Relaxed point defects in SnSe (Pnma)

Each is one defect in a periodic cell, named by the atoms that it adds and removes. Nearby atoms may have rearranged, and its site needn't be the most stable one. Unless it was free, the lattice is the bulk crystal's, which may come from another functional.

One Se vacancy (Se47Sn48, charge +2), loosely relaxed in r2SCAN+rVV10:
95
Lattice="0 -4.1532 8.9644 0 -8.3064 -8.9644 24.0599 0 0" pbc="T T T"
Sn 13.408 -7.259 -7.188
Sn 19.59 -7.263 -7.204
Se 16.138 -7.25 -6.765
Se 22.401 -7.25 -6.669
Se 1.703 -9.348 -6.649
Sn 10.73 -9.351 -6.263
Sn 4.434 -9.276 -6.323
Sn 16.425 -9.37 -4.912
Sn 22.714 -9.415 -4.88
Sn 16.43 -5.175 -4.917
Sn 22.701 -5.123 -4.897
Se 13.725 -9.316 -4.557
Se 13.729 -5.174 -4.554
Se 20.011 -9.321 -4.54
Se 19.999 -5.161 -4.536
Se 10.373 -7.296 -4.429
Se 4.03 -7.389 -4.233
Sn 7.689 -7.247 -4.057
Sn 1.229 -7.313 -3.864
Sn 13.362 -7.259 -2.731
Sn 19.615 -7.268 -2.697
Sn 13.358 -3.105 -2.736
Sn 19.627 -3.101 -2.706
Se 16.086 -7.245 -2.298
Se 22.379 -7.234 -2.299
Se 16.083 -3.094 -2.297
Se 22.393 -3.089 -2.3
Se 7.981 -9.351 -2.218
Se 8.031 -5.219 -2.195
Se 1.728 -9.462 -2.119
Se 1.742 -5.204 -2.122
Sn 4.436 -9.17 -2.014
Sn 10.699 -9.363 -1.763
Sn 4.475 -5.223 -1.766
Sn 10.752 -5.211 -1.758
Sn 16.407 -9.345 -0.452
Sn 22.647 -9.299 -0.507
Sn 22.641 -1.056 -0.509
Sn 16.404 -1.039 -0.458
Sn 16.433 -5.193 -0.447
Sn 22.742 -5.184 -0.443
Se 13.717 -9.328 -0.059
Se 19.971 -9.323 -0.068
Se 13.738 -5.167 -0.065
Se 20.04 -5.161 -0.065
Se 13.712 -1.007 -0.058
Se 10.198 -11.452 0.037
Se 4.086 -7.351 0.015
Se 4.064 -3.118 0.018
Se 19.971 -1.017 -0.044
Se 10.375 -7.298 0.056
Se 10.368 -3.141 0.052
Sn 7.682 -7.258 0.416
Sn 7.678 -3.125 0.424
Sn 7.528 -11.429 0.481
Sn 1.343 -7.3 0.496
Sn 1.317 -3.113 0.469
Sn 0.697 -11.442 0.786
Sn 13.363 -7.255 1.753
Sn 19.629 -7.244 1.795
Sn 13.36 -3.107 1.756
Sn 19.625 -3.14 1.812
Se 22.375 -7.265 2.162
Se 16.083 -7.242 2.188
Se 16.08 -3.09 2.183
Se 22.372 -3.074 2.17
Se 8.008 -9.367 2.266
Se 1.748 -5.224 2.262
Se 8.011 -5.218 2.282
Se 7.993 -1.069 2.283
Se 1.748 -9.369 2.4
Sn 4.473 -5.135 2.54
Sn 10.75 -9.369 2.701
Sn 10.74 -5.198 2.712
Sn 4.447 -9.376 2.817
Sn 16.425 -5.187 4.034
Sn 22.755 -5.18 3.962
Se 13.729 -5.168 4.418
Se 20.054 -5.18 4.401
Se 4.089 -3.078 4.357
Se 10.411 -7.3 4.528
Se 10.36 -3.133 4.526
Se 4.151 -7.202 4.604
Sn 7.72 -7.291 4.888
Sn 1.334 -3.098 4.916
Sn 7.667 -3.121 4.907
Sn 1.303 -7.281 5.023
Sn 13.338 -3.103 6.233
Sn 19.598 -3.131 6.241
Se 7.994 -5.237 6.744
Se 16.055 -3.09 6.669
Se 22.323 -3.094 6.651
Se 1.744 -5.143 6.806
Sn 4.436 -5.425 6.925
Sn 10.706 -5.205 7.197

One Se vacancy (Se47Sn48, charge -2), loosely relaxed in r2SCAN+rVV10:
95
Lattice="0 -4.1532 8.9644 0 -8.3064 -8.9644 24.0599 0 0" pbc="T T T"
Sn 13.292 -7.263 -7.163
Sn 19.689 -7.254 -7.214
Se 22.378 -7.231 -6.81
Se 1.688 -9.255 -6.685
Se 16.004 -7.248 -6.747
Sn 4.372 -9.27 -6.334
Sn 10.634 -9.357 -6.243
Sn 22.802 -9.312 -4.968
Sn 22.834 -5.168 -4.974
Sn 16.41 -9.35 -4.913
Sn 16.415 -5.186 -4.917
Se 13.692 -9.327 -4.526
Se 20.063 -9.314 -4.543
Se 13.7 -5.169 -4.52
Se 20.093 -5.162 -4.532
Se 4.104 -7.266 -4.407
Se 10.289 -7.29 -4.424
Sn 7.557 -7.267 -4.014
Sn 1.466 -7.356 -3.871
Sn 13.299 -7.262 -2.707
Sn 19.736 -7.265 -2.698
Sn 13.28 -3.105 -2.697
Sn 19.714 -3.094 -2.704
Se 16.008 -11.404 -2.269
Se 22.42 -11.369 -2.34
Se 16.02 -7.252 -2.271
Se 22.43 -7.257 -2.309
Se 16.003 -3.095 -2.269
Se 22.401 -3.064 -2.331
Se 7.892 -9.368 -2.165
Se 7.962 -5.224 -2.17
Se 1.745 -5.123 -2.248
Se 2.001 -9.454 -2.124
Sn 10.612 -9.356 -1.755
Sn 10.662 -5.208 -1.746
Sn 4.422 -5.043 -1.734
Sn 4.28 -10.613 -0.675
Sn 22.826 -5.166 -0.535
Sn 22.896 -0.946 -0.503
Sn 16.418 -9.352 -0.429
Sn 22.927 -9.386 -0.446
Sn 16.413 -5.195 -0.437
Sn 16.411 -1.038 -0.436
Se 20.126 -9.332 -0.074
Se 20.092 -5.161 -0.068
Se 20.115 -0.992 -0.077
Se 13.698 -9.335 -0.035
Se 4.158 -7.155 -0.009
Se 13.699 -5.174 -0.035
Se 13.692 -1.013 -0.029
Se 10.172 -11.435 0.058
Se 10.295 -7.298 0.069
Se 10.276 -3.135 0.063
Se 4.002 -2.987 0.084
Sn 1.614 -11.353 0.344
Sn 7.524 -7.27 0.402
Sn 1.474 -7.227 0.384
Sn 7.431 -11.393 0.45
Sn 7.551 -3.11 0.458
Sn 1.319 -3.037 0.488
Sn 19.725 -3.091 1.748
Sn 13.279 -7.27 1.778
Sn 19.711 -7.286 1.753
Sn 13.296 -3.111 1.786
Se 16 -7.248 2.211
Se 22.385 -7.237 2.165
Se 16.017 -3.099 2.213
Se 22.407 -3.075 2.177
Se 1.618 -9.314 2.257
Se 7.877 -9.349 2.288
Se 1.65 -5.167 2.266
Se 7.922 -5.225 2.295
Se 7.925 -1.081 2.319
Sn 4.399 -5.218 2.4
Sn 4.318 -9.52 2.51
Sn 10.608 -9.362 2.697
Sn 10.634 -5.205 2.733
Sn 22.818 -5.178 3.993
Sn 16.408 -5.197 4.051
Se 4.135 -7.32 4.245
Se 13.691 -5.173 4.446
Se 20.076 -5.15 4.414
Se 4.17 -3.066 4.399
Se 10.275 -7.304 4.54
Se 10.286 -3.139 4.547
Sn 1.462 -7.238 4.773
Sn 7.527 -3.104 4.931
Sn 1.484 -3.043 4.942
Sn 7.522 -7.258 4.958
Sn 13.277 -3.112 6.269
Sn 19.717 -3.104 6.278
Se 1.794 -5.209 6.63
Se 7.942 -5.208 6.786
Sn 4.474 -5.103 7.128
Sn 10.633 -5.186 7.209

One Se vacancy (Se47Sn48, charge +1, atomic moments summing to 0.4 μB), relaxed in r2SCAN+rVV10:
95
Lattice="0 -4.1532 8.9644 0 -8.3064 -8.9644 24.0599 0 0" pbc="T T T"
Sn 13.385 -7.258 -7.194
Sn 19.625 -7.267 -7.195
Se 16.114 -7.247 -6.773
Se 1.701 -9.335 -6.661
Se 22.405 -7.247 -6.674
Sn 10.715 -9.354 -6.264
Sn 4.427 -9.232 -6.343
Sn 16.424 -9.362 -4.924
Sn 22.743 -9.406 -4.881
Sn 16.429 -5.179 -4.924
Sn 22.748 -5.119 -4.887
Se 13.723 -9.317 -4.559
Se 13.726 -5.172 -4.558
Se 20.025 -9.318 -4.534
Se 20.022 -5.166 -4.533
Se 10.362 -7.296 -4.436
Se 4.077 -7.398 -4.258
Sn 7.666 -7.256 -4.058
Sn 1.322 -7.334 -3.891
Sn 13.349 -7.258 -2.736
Sn 19.63 -7.265 -2.694
Sn 13.341 -3.105 -2.741
Sn 19.643 -3.107 -2.704
Se 16.07 -7.245 -2.303
Se 22.372 -7.233 -2.3
Se 16.065 -3.093 -2.303
Se 22.383 -3.095 -2.307
Se 7.978 -9.361 -2.213
Se 8.012 -5.218 -2.205
Se 1.717 -9.469 -2.107
Se 1.745 -5.214 -2.132
Sn 4.426 -9.276 -1.935
Sn 10.696 -9.364 -1.765
Sn 10.728 -5.209 -1.766
Sn 4.455 -5.191 -1.745
Sn 16.407 -9.344 -0.456
Sn 22.659 -9.294 -0.508
Sn 16.428 -5.191 -0.457
Sn 22.672 -1.064 -0.514
Sn 16.405 -1.039 -0.463
Sn 22.756 -5.179 -0.446
Se 13.713 -9.325 -0.062
Se 19.979 -9.324 -0.059
Se 13.731 -5.168 -0.068
Se 20.044 -5.163 -0.052
Se 13.71 -1.008 -0.063
Se 10.24 -11.451 0.041
Se 4.067 -7.365 0.044
Se 4.075 -3.099 0.039
Se 10.355 -3.142 0.049
Se 19.99 -1.018 -0.041
Se 10.356 -7.297 0.052
Sn 7.655 -7.261 0.424
Sn 7.655 -3.124 0.43
Sn 7.536 -11.426 0.454
Sn 1.346 -7.3 0.485
Sn 1.363 -3.111 0.469
Sn 0.731 -11.424 0.752
Sn 13.352 -7.255 1.752
Sn 19.644 -7.247 1.808
Sn 13.35 -3.106 1.752
Sn 19.646 -3.136 1.818
Se 22.374 -7.265 2.167
Se 16.072 -7.241 2.185
Se 16.07 -3.091 2.179
Se 22.378 -3.077 2.177
Se 7.984 -9.367 2.271
Se 1.743 -5.238 2.281
Se 8.009 -5.22 2.284
Se 7.989 -1.069 2.28
Se 1.673 -9.386 2.37
Sn 4.395 -9.414 2.638
Sn 4.463 -5.183 2.612
Sn 10.723 -9.363 2.702
Sn 10.729 -5.2 2.713
Sn 16.427 -5.188 4.03
Sn 22.782 -5.185 3.969
Se 13.728 -5.167 4.413
Se 20.065 -5.181 4.409
Se 4.077 -3.072 4.383
Se 10.402 -7.297 4.527
Se 10.348 -3.135 4.525
Se 4.238 -7.228 4.651
Sn 7.69 -7.283 4.891
Sn 1.355 -3.109 4.928
Sn 7.645 -3.121 4.914
Sn 1.424 -7.262 4.998
Sn 13.33 -3.103 6.227
Sn 19.611 -3.132 6.243
Se 16.045 -3.088 6.666
Se 22.316 -3.092 6.654
Se 1.687 -5.161 6.795
Se 7.972 -5.231 6.754
Sn 4.409 -5.245 7.019
Sn 10.691 -5.202 7.197

One Se vacancy (Se47Sn48, charge -1, atomic moments summing to 0.5 μB), loosely relaxed in r2SCAN+rVV10:
95
Lattice="0 -4.1532 8.9644 0 -8.3064 -8.9644 24.0599 0 0" pbc="T T T"
Sn 13.301 -7.261 -7.166
Sn 19.68 -7.25 -7.203
Se 22.376 -7.233 -6.817
Se 1.718 -9.255 -6.722
Se 16.005 -7.254 -6.744
Sn 4.402 -9.285 -6.358
Sn 10.66 -9.36 -6.234
Sn 22.791 -9.311 -4.973
Sn 22.82 -5.173 -4.988
Sn 16.403 -9.355 -4.907
Sn 16.408 -5.189 -4.914
Se 13.688 -9.329 -4.519
Se 20.067 -9.309 -4.546
Se 13.699 -5.172 -4.516
Se 20.104 -5.163 -4.535
Se 4.118 -7.263 -4.436
Se 10.303 -7.295 -4.414
Sn 7.579 -7.273 -4.017
Sn 1.459 -7.341 -3.918
Sn 13.304 -7.265 -2.7
Sn 19.729 -7.261 -2.699
Sn 13.287 -3.103 -2.702
Sn 19.71 -3.096 -2.707
Se 16.007 -11.402 -2.27
Se 22.405 -11.374 -2.328
Se 16.022 -7.253 -2.268
Se 22.43 -7.254 -2.307
Se 1.735 -5.147 -2.253
Se 16.003 -3.098 -2.267
Se 22.401 -3.063 -2.322
Se 2.027 -9.43 -2.15
Se 7.901 -9.368 -2.168
Se 7.967 -5.225 -2.172
Sn 10.615 -9.364 -1.761
Sn 4.424 -5.14 -1.791
Sn 10.675 -5.216 -1.74
Sn 4.35 -10.343 -0.748
Sn 22.804 -5.168 -0.522
Sn 22.832 -0.961 -0.483
Sn 16.41 -9.352 -0.431
Sn 22.863 -9.374 -0.447
Sn 16.407 -5.196 -0.435
Sn 16.395 -1.038 -0.433
Se 20.104 -9.32 -0.069
Se 20.084 -5.158 -0.065
Se 20.08 -0.996 -0.074
Se 13.695 -9.333 -0.036
Se 4.128 -7.205 0.003
Se 13.695 -5.175 -0.033
Se 4.019 -3.026 0.003
Se 13.679 -1.016 -0.032
Se 10.171 -11.45 0.056
Se 10.302 -7.306 0.069
Se 10.283 -3.141 0.068
Sn 1.646 -11.339 0.303
Sn 7.557 -7.277 0.407
Sn 1.436 -7.225 0.393
Sn 7.471 -11.425 0.49
Sn 7.57 -3.124 0.455
Sn 1.313 -3.049 0.484
Sn 13.288 -7.267 1.78
Sn 19.703 -7.269 1.766
Sn 13.3 -3.111 1.785
Sn 19.714 -3.096 1.76
Se 1.612 -9.332 2.245
Se 16.004 -7.25 2.213
Se 22.389 -7.232 2.168
Se 16.018 -3.098 2.213
Se 22.41 -3.073 2.177
Se 7.895 -9.367 2.288
Se 1.681 -5.166 2.272
Se 7.937 -5.234 2.295
Se 7.946 -1.086 2.318
Sn 4.425 -5.223 2.446
Sn 4.294 -9.479 2.56
Sn 10.632 -9.367 2.71
Sn 10.653 -5.205 2.73
Sn 22.795 -5.173 3.998
Sn 16.403 -5.197 4.05
Se 4.168 -7.298 4.358
Se 13.691 -5.172 4.446
Se 20.076 -5.147 4.415
Se 4.176 -3.078 4.381
Se 10.309 -7.304 4.542
Se 10.296 -3.145 4.55
Sn 1.438 -7.251 4.807
Sn 7.576 -7.281 4.924
Sn 7.556 -3.11 4.936
Sn 1.483 -3.02 4.904
Sn 13.283 -3.11 6.27
Sn 19.702 -3.096 6.272
Se 1.727 -5.189 6.635
Se 7.901 -5.229 6.779
Sn 10.611 -5.203 7.207
Sn 4.352 -5.048 7.211

One Sn vacancy (Se48Sn47, charge -2), loosely relaxed in r2SCAN+rVV10:
95
Lattice="0 -4.1532 8.9644 0 -8.3064 -8.9644 24.0599 0 0" pbc="T T T"
Sn 13.043 -7.248 -7.356
Sn 19.654 -7.268 -7.152
Se 15.99 -7.241 -6.81
Se 22.389 -7.245 -6.782
Sn 10.53 -9.373 -6.276
Sn 4.474 -9.333 -6.313
Sn 16.396 -9.295 -4.97
Sn 22.788 -9.33 -4.967
Sn 16.391 -5.239 -4.955
Sn 22.788 -5.183 -4.965
Se 13.711 -9.329 -4.551
Se 13.705 -5.164 -4.552
Se 20.067 -9.323 -4.533
Se 4.082 -7.291 -4.456
Se 10.332 -7.286 -4.462
Se 20.066 -5.171 -4.53
Sn 1.374 -7.277 -4.025
Sn 7.646 -7.299 -4.05
Sn 13.26 -7.263 -2.753
Sn 19.653 -7.269 -2.697
Sn 13.283 -3.101 -2.713
Sn 19.659 -3.118 -2.685
Se 16.071 -11.403 -2.263
Se 16.009 -7.248 -2.287
Se 22.371 -7.246 -2.295
Se 16.034 -3.091 -2.275
Se 22.378 -3.093 -2.299
Se 1.732 -9.362 -2.197
Se 7.976 -9.391 -2.213
Se 1.735 -5.215 -2.204
Se 7.964 -5.221 -2.217
Sn 4.47 -9.351 -1.795
Sn 4.467 -5.195 -1.805
Sn 10.64 -5.205 -1.751
Sn 10.672 -9.436 -1.713
Sn 22.772 -9.333 -0.476
Sn 16.389 -5.198 -0.463
Sn 22.78 -5.181 -0.48
Sn 22.782 -1.028 -0.482
Sn 16.4 -9.351 -0.426
Sn 16.41 -1.035 -0.414
Se 13.71 -9.296 -0.09
Se 13.718 -1.036 -0.083
Se 4.122 -11.445 0.043
Se 20.054 -9.325 -0.041
Se 4.058 -7.289 0.045
Se 13.709 -5.178 -0.03
Se 20.063 -5.172 -0.049
Se 4.084 -3.133 0.027
Se 20.065 -1.014 -0.045
Se 10.39 -11.438 0.12
Se 10.322 -7.322 0.065
Se 10.361 -3.153 0.09
Sn 1.386 -11.428 0.455
Sn 1.35 -7.282 0.478
Sn 7.622 -7.327 0.527
Sn 1.37 -3.116 0.462
Sn 7.655 -3.017 0.452
Sn 13.29 -7.278 1.781
Sn 19.66 -7.268 1.793
Sn 13.301 -3.091 1.77
Sn 19.666 -3.114 1.788
Se 16.029 -7.255 2.205
Se 22.376 -7.241 2.189
Se 16.042 -3.095 2.202
Se 22.383 -3.097 2.187
Se 1.713 -9.37 2.285
Se 1.741 -5.209 2.288
Se 8.002 -5.224 2.289
Se 1.719 -1.06 2.278
Se 7.815 -9.32 2.384
Se 7.87 -1.148 2.405
Sn 4.489 -9.357 2.649
Sn 10.5 -9.343 2.662
Sn 4.472 -5.186 2.683
Sn 10.694 -5.21 2.737
Sn 16.405 -5.205 4.04
Sn 22.774 -5.182 4.012
Se 13.726 -5.167 4.436
Se 20.058 -5.17 4.442
Se 4.099 -7.294 4.516
Se 4.072 -3.126 4.515
Se 10.39 -7.303 4.562
Se 10.372 -3.177 4.578
Sn 1.384 -7.276 4.942
Sn 7.667 -7.269 4.864
Sn 7.649 -3.089 4.851
Sn 1.361 -3.124 4.956
Sn 13.332 -3.09 6.258
Sn 19.669 -3.111 6.277
Se 22.387 -3.091 6.669
Se 1.734 -5.217 6.761
Se 7.932 -5.198 6.9
Sn 4.494 -5.18 7.144
Sn 10.618 -5.13 7.262

One Sn vacancy (Se48Sn47, charge -1, atomic moments summing to 0.7 μB), relaxed in r2SCAN+rVV10:
95
Lattice="0 -4.1532 8.9644 0 -8.3064 -8.9644 24.0599 0 0" pbc="T T T"
Sn 13.073 -7.255 -7.335
Sn 19.668 -7.267 -7.164
Se 15.942 -7.241 -6.814
Se 22.388 -7.241 -6.78
Sn 10.548 -9.376 -6.256
Sn 4.458 -9.325 -6.325
Sn 16.389 -9.289 -4.974
Sn 22.786 -9.331 -4.969
Sn 16.383 -5.24 -4.963
Sn 22.784 -5.176 -4.964
Se 13.698 -9.33 -4.542
Se 20.069 -9.323 -4.536
Se 4.073 -7.294 -4.456
Se 10.31 -7.28 -4.457
Se 13.694 -5.158 -4.55
Se 20.066 -5.17 -4.536
Sn 7.61 -7.291 -4.076
Sn 1.362 -7.279 -4.022
Sn 13.268 -7.259 -2.745
Sn 19.666 -7.268 -2.703
Sn 13.319 -3.101 -2.702
Sn 19.678 -3.115 -2.692
Se 16.064 -11.398 -2.27
Se 15.999 -7.248 -2.288
Se 22.379 -7.244 -2.301
Se 16.047 -3.09 -2.28
Se 22.393 -3.091 -2.306
Se 1.729 -9.37 -2.196
Se 7.942 -9.408 -2.247
Se 1.732 -5.214 -2.204
Se 7.942 -5.191 -2.248
Sn 4.455 -9.349 -1.792
Sn 4.452 -5.201 -1.807
Sn 10.649 -9.438 -1.699
Sn 10.645 -5.194 -1.744
Sn 22.774 -9.331 -0.483
Sn 16.396 -5.199 -0.463
Sn 22.781 -5.179 -0.485
Sn 22.786 -1.027 -0.488
Sn 16.397 -9.347 -0.428
Sn 16.413 -1.028 -0.417
Se 13.693 -9.3 -0.088
Se 20.066 -5.169 -0.055
Se 13.707 -1.037 -0.08
Se 4.119 -11.449 0.038
Se 20.059 -9.323 -0.044
Se 4.05 -7.292 0.048
Se 13.705 -5.174 -0.035
Se 4.088 -3.135 0.023
Se 20.073 -1.013 -0.048
Se 10.287 -11.453 0.102
Se 10.277 -7.309 0.074
Se 10.345 -3.147 0.105
Sn 1.386 -11.431 0.456
Sn 1.344 -7.28 0.484
Sn 1.371 -3.122 0.466
Sn 7.642 -3.045 0.485
Sn 7.585 -7.313 0.55
Sn 13.31 -7.277 1.779
Sn 19.674 -7.264 1.787
Sn 13.32 -3.095 1.775
Sn 19.681 -3.113 1.784
Se 16.029 -7.253 2.201
Se 22.385 -7.238 2.184
Se 16.04 -3.09 2.199
Se 22.393 -3.096 2.181
Se 1.711 -9.37 2.29
Se 1.748 -5.212 2.3
Se 1.717 -1.065 2.284
Se 7.81 -9.263 2.447
Se 7.967 -5.231 2.365
Se 7.858 -1.212 2.477
Sn 4.464 -9.365 2.645
Sn 10.524 -9.344 2.67
Sn 4.47 -5.185 2.67
Sn 10.704 -5.207 2.724
Sn 16.406 -5.201 4.039
Sn 22.778 -5.178 4.007
Se 13.722 -5.166 4.439
Se 20.067 -5.166 4.435
Se 4.158 -7.296 4.523
Se 10.411 -7.293 4.549
Se 4.13 -3.129 4.521
Se 10.383 -3.198 4.587
Sn 7.72 -7.281 4.831
Sn 7.681 -3.09 4.828
Sn 1.413 -7.278 4.938
Sn 1.391 -3.127 4.951
Sn 13.345 -3.089 6.262
Sn 19.682 -3.11 6.275
Se 22.397 -3.09 6.661
Se 1.735 -5.22 6.757
Se 7.901 -5.217 6.828
Sn 4.474 -5.18 7.14
Sn 10.652 -5.122 7.266

One interstitial Se atom (Se49Sn48, charge -2), relaxed in r2SCAN+rVV10:
97
Lattice="0 -4.1532 8.9644 0 -8.3064 -8.9644 24.0599 0 0" pbc="T T T"
Sn 13.3 -7.303 -7.24
Sn 19.603 -7.232 -7.214
Se 22.29 -7.235 -6.788
Se 16.073 -7.272 -6.737
Sn 4.327 -9.265 -6.385
Sn 10.741 -9.404 -6.203
Sn 22.712 -9.311 -4.986
Sn 22.783 -5.14 -5.028
Sn 16.459 -9.361 -4.907
Sn 16.495 -5.225 -4.929
Se 19.995 -9.308 -4.553
Se 20.007 -5.135 -4.597
Se 13.773 -9.351 -4.5
Se 3.953 -7.345 -4.47
Se 10.471 -7.33 -4.367
Se 13.817 -5.182 -4.441
Sn 1.253 -7.305 -4.037
Sn 7.754 -7.267 -4.021
Sn 13.403 -7.288 -2.665
Sn 19.626 -7.233 -2.744
Sn 19.622 -3.111 -2.746
Sn 13.395 -3.113 -2.637
Se 22.32 -7.197 -2.365
Se 22.329 -3.071 -2.375
Se 1.617 -5.15 -2.316
Se 16.139 -3.112 -2.252
Se 8.191 -9.385 -2.215
Se 1.525 -9.343 -2.208
Se 16.122 -7.285 -2.229
Se 8.099 -5.246 -2.161
Sn 4.303 -5.171 -1.854
Sn 10.893 -9.368 -1.763
Sn 10.794 -5.218 -1.721
Sn 4.404 -9.389 -1.585
Sn 22.784 -9.305 -0.589
Sn 22.711 -5.139 -0.542
Sn 22.696 -1.021 -0.536
Sn 16.502 -9.389 -0.373
Sn 16.478 -5.221 -0.407
Sn 16.48 -1.072 -0.393
Se 20.023 -9.301 -0.091
Se 3.73 -7.137 -0.05
Se 19.998 -5.145 -0.094
Se 13.775 -1.076 -0.057
Se 19.983 -0.986 -0.087
Se 3.622 -11.57 -0.009
Se 10.628 -11.481 0.028
Se 13.807 -9.353 -0.023
Se 13.78 -5.166 -0.049
Se 3.965 -3.12 -0.043
Se 10.632 -7.312 0.062
Se 10.349 -3.158 0.106
Sn 1.033 -11.461 0.448
Sn 7.826 -11.445 0.423
Sn 1.09 -7.191 0.436
Sn 1.267 -3.108 0.411
Sn 7.796 -7.412 0.474
Sn 7.656 -3.147 0.565
Se 5.921 -9.481 0.673
Sn 13.318 -7.268 1.74
Sn 19.625 -3.099 1.749
Sn 19.62 -7.277 1.756
Sn 13.352 -3.13 1.788
Se 22.319 -3.064 2.144
Se 1.43 -9.319 2.208
Se 16.097 -7.285 2.215
Se 22.309 -7.186 2.159
Se 16.07 -3.125 2.236
Se 8.5 -9.422 2.308
Se 1.611 -5.164 2.268
Se 1.595 -1.071 2.258
Se 8.007 -5.221 2.421
Se 8.04 -1.135 2.438
Sn 10.716 -5.219 2.731
Sn 4.328 -5.139 2.676
Sn 4.13 -9.215 2.843
Sn 11.069 -9.375 2.851
Sn 22.698 -5.133 3.985
Sn 16.454 -5.247 4.058
Se 19.972 -5.139 4.396
Se 3.971 -3.066 4.443
Se 13.761 -5.207 4.46
Se 10.452 -7.292 4.58
Se 10.408 -3.195 4.582
Se 4 -7.042 4.714
Sn 7.733 -7.352 4.909
Sn 1.262 -7.183 4.884
Sn 1.253 -3.061 4.919
Sn 7.677 -3.131 4.877
Sn 13.395 -3.142 6.278
Sn 19.605 -3.098 6.265
Se 22.303 -3.093 6.605
Se 8.01 -5.282 6.74
Se 1.564 -5.177 6.728
Se 16.112 -3.13 6.733
Sn 4.294 -5.191 7.056
Sn 10.722 -5.244 7.172

One interstitial Se atom (Se49Sn48, charge -1, atomic moments summing to 0.7 μB), relaxed in r2SCAN+rVV10:
97
Lattice="0 -4.1532 8.9644 0 -8.3064 -8.9644 24.0599 0 0" pbc="T T T"
Sn 19.598 -7.24 -7.295
Sn 13.35 -7.297 -7.156
Se 22.285 -7.231 -6.874
Se 16.097 -7.263 -6.667
Se 8.062 -9.409 -6.56
Sn 4.343 -9.243 -6.476
Sn 10.778 -9.393 -6.169
Sn 22.697 -9.31 -5.06
Sn 22.702 -5.142 -5.079
Sn 16.464 -9.365 -4.839
Sn 16.504 -5.222 -4.847
Se 19.964 -5.141 -4.675
Se 19.98 -9.295 -4.639
Se 13.769 -9.344 -4.45
Se 3.946 -7.313 -4.524
Se 13.822 -5.18 -4.379
Se 10.469 -7.335 -4.325
Sn 1.215 -7.334 -4.026
Sn 7.751 -7.259 -3.982
Sn 19.616 -7.239 -2.803
Sn 19.616 -3.097 -2.82
Sn 13.408 -7.291 -2.605
Sn 13.421 -3.115 -2.566
Se 22.332 -3.075 -2.457
Se 22.326 -7.2 -2.43
Se 1.625 -5.15 -2.356
Se 16.103 -11.425 -2.181
Se 1.702 -9.346 -2.236
Se 16.132 -7.28 -2.177
Se 16.161 -3.109 -2.182
Se 8.136 -9.374 -2.136
Se 8.104 -5.244 -2.118
Sn 4.319 -5.168 -1.894
Sn 10.86 -9.366 -1.704
Sn 10.81 -5.225 -1.686
Sn 4.574 -9.385 -1.374
Sn 22.739 -9.311 -0.633
Sn 22.69 -5.134 -0.604
Sn 22.674 -1.031 -0.621
Sn 16.496 -9.383 -0.328
Sn 16.486 -5.22 -0.339
Sn 16.482 -1.057 -0.331
Se 20.013 -9.294 -0.181
Se 19.983 -5.127 -0.178
Se 19.972 -0.994 -0.178
Se 3.662 -11.668 -0.104
Se 3.959 -3.11 -0.099
Se 13.802 -9.344 0.041
Se 3.786 -7.086 -0.036
Se 13.782 -5.168 0.009
Se 13.776 -1.066 0.005
Se 10.581 -11.501 0.08
Se 10.549 -7.297 0.102
Se 10.375 -3.16 0.13
Sn 1.022 -11.522 0.327
Sn 1.111 -7.165 0.308
Sn 1.248 -3.116 0.371
Sn 7.849 -11.443 0.532
Sn 7.681 -3.161 0.545
Sn 7.78 -7.403 0.576
Se 5.739 -9.552 1.205
Sn 19.614 -7.255 1.679
Sn 19.614 -3.093 1.69
Sn 13.377 -7.262 1.829
Sn 13.374 -3.128 1.848
Se 1.322 -9.36 2.058
Se 22.298 -7.191 2.072
Se 22.318 -3.055 2.065
Se 1.609 -5.174 2.208
Se 1.597 -1.064 2.198
Se 16.121 -7.278 2.294
Se 16.093 -3.122 2.291
Se 8.56 -9.419 2.358
Se 8.043 -5.247 2.404
Sn 4.342 -5.1 2.559
Sn 10.756 -5.224 2.78
Sn 11.128 -9.377 2.911
Sn 3.854 -9.249 2.907
Sn 22.691 -5.124 3.897
Sn 16.462 -5.226 4.138
Se 19.971 -5.132 4.301
Se 4.007 -3.043 4.393
Se 13.763 -5.207 4.517
Se 10.462 -7.294 4.632
Se 4.032 -7.086 4.569
Se 10.388 -3.176 4.613
Sn 1.216 -7.203 4.811
Sn 1.308 -3.024 4.85
Sn 7.745 -7.358 4.948
Sn 7.674 -3.129 5.004
Sn 19.6 -3.094 6.18
Sn 13.385 -3.136 6.323
Se 22.3 -3.083 6.526
Se 1.551 -5.21 6.609
Se 8.023 -5.273 6.805
Sn 4.273 -5.222 6.957
Sn 10.755 -5.247 7.216
